Relaxed crystal structures

Na3Pt2 (R-3c), relaxed in r2SCAN:
{"group": "R-3c", "cell": {"a": 8.477, "c": 10.128}, "sites": [["Na", "18e", 0.3241, 0, 0.25], ["Pt", "12c", 0, 0, 0.1248]]}

Na3Au2 (R-3c), relaxed in r2SCAN:
{"group": "R-3c", "cell": {"a": 8.636, "c": 10.752}, "sites": [["Na", "18e", 0.3213, 0, 0.25], ["Au", "12c", 0, 0, 0.1246]]}

Hf3O2 (R-3c), relaxed in r2SCAN:
{"group": "R-3c", "cell": {"a": 5.553, "c": 15.579}, "sites": [["Hf", "18e", 0.334, 0, 0.25], ["O", "12c", 0, 0, 0.163]]}

Rh3B2 (R-3c), relaxed in r2SCAN:
{"group": "R-3c", "cell": {"a": 5.217, "c": 14.015}, "sites": [["Rh", "18e", 0.366, 0, 0.25], ["B", "12c", 0, 0, 0.1821]]}

Pt3Ga2 (R-3c), relaxed in PBEsol:
{"group": "R-3c", "cell": {"a": 7.008, "c": 10.876}, "sites": [["Pt", "18e", 0.3104, 0, 0.25], ["Ga", "12c", 0, 0, 0.124]]}

Pd2Te3 (R-3c), relaxed in PBEsol:
{"group": "R-3c", "cell": {"a": 7.137, "c": 16.082}, "sites": [["Te", "18e", 0.3225, 0, 0.25], ["Pd", "12c", 0, 0, 0.1571]]}

Rh3B2 (R-3c), relaxed in r2SCAN:
{"group": "R-3c", "cell": {"a": 5.148, "c": 14.913}, "sites": [["Rh", "18e", 0.3216, 0, 0.25], ["B", "12c", 0, 0, 0.1592]]}
